Relaxed structures from a DFT study of the hcp Ti(0001) / hcp Ru(0001) junction

They can include metastable forms and reference structures, such as a clean host or a free molecule. Learned potentials proposed many of the starting structures, and made any amorphous part.

One of the parted halves (Ru80), relaxed in r2SCAN with the first 32 atoms held:
80
Lattice="10.7009 0 0 -5.3505 9.2673 0 0 0 34" pbc="T T F"
Ru 1.548 1.149 24.332
Ru 4.223 1.149 24.332
Ru 6.899 1.149 24.332
Ru 9.574 1.149 24.332
Ru 0.211 3.466 24.332
Ru 2.886 3.466 24.332
Ru 5.561 3.466 24.332
Ru 8.236 3.466 24.332
Ru -1.127 5.783 24.332
Ru 1.548 5.783 24.332
Ru 4.223 5.783 24.332
Ru 6.899 5.783 24.332
Ru -2.465 8.099 24.332
Ru 0.211 8.099 24.332
Ru 2.886 8.099 24.332
Ru 5.561 8.099 24.332
Ru 0.211 0.377 26.475
Ru 2.886 0.377 26.475
Ru 5.561 0.377 26.475
Ru 8.236 0.377 26.475
Ru -1.127 2.694 26.475
Ru 1.548 2.694 26.475
Ru 4.223 2.694 26.475
Ru 6.899 2.694 26.475
Ru -2.465 5.01 26.475
Ru 0.211 5.01 26.475
Ru 2.886 5.01 26.475
Ru 5.561 5.01 26.475
Ru -3.802 7.327 26.475
Ru -1.127 7.327 26.475
Ru 1.548 7.327 26.475
Ru 4.223 7.327 26.475
Ru 0.21 0.375 17.96
Ru 2.886 0.375 17.96
Ru 5.562 0.375 17.961
Ru 8.236 0.376 17.96
Ru -1.126 2.693 17.96
Ru 1.549 2.693 17.96
Ru 4.223 2.693 17.961
Ru 6.898 2.692 17.96
Ru -2.464 5.01 17.96
Ru 0.211 5.009 17.961
Ru 2.886 5.01 17.96
Ru 5.561 5.009 17.96
Ru -3.802 7.326 17.961
Ru -1.127 7.327 17.961
Ru 1.548 7.326 17.96
Ru 4.224 7.326 17.96
Ru 1.548 1.149 20.03
Ru 4.224 1.149 20.029
Ru 6.899 1.149 20.03
Ru 9.574 1.149 20.029
Ru 0.211 3.466 20.029
Ru 2.886 3.466 20.03
Ru 5.561 3.466 20.029
Ru 8.237 3.466 20.029
Ru -1.127 5.783 20.03
Ru 1.549 5.783 20.029
Ru 4.224 5.782 20.03
Ru 6.899 5.783 20.029
Ru -2.464 8.099 20.03
Ru 0.211 8.099 20.03
Ru 2.886 8.099 20.029
Ru 5.561 8.1 20.03
Ru 0.21 0.376 22.189
Ru 2.885 0.376 22.189
Ru 5.561 0.376 22.189
Ru 8.236 0.376 22.189
Ru -1.127 2.692 22.189
Ru 1.548 2.692 22.189
Ru 4.223 2.692 22.188
Ru 6.898 2.693 22.189
Ru -2.465 5.009 22.188
Ru 0.21 5.009 22.189
Ru 2.885 5.009 22.189
Ru 5.561 5.009 22.189
Ru -3.803 7.326 22.189
Ru -1.127 7.326 22.189
Ru 1.548 7.326 22.189
Ru 4.223 7.326 22.188
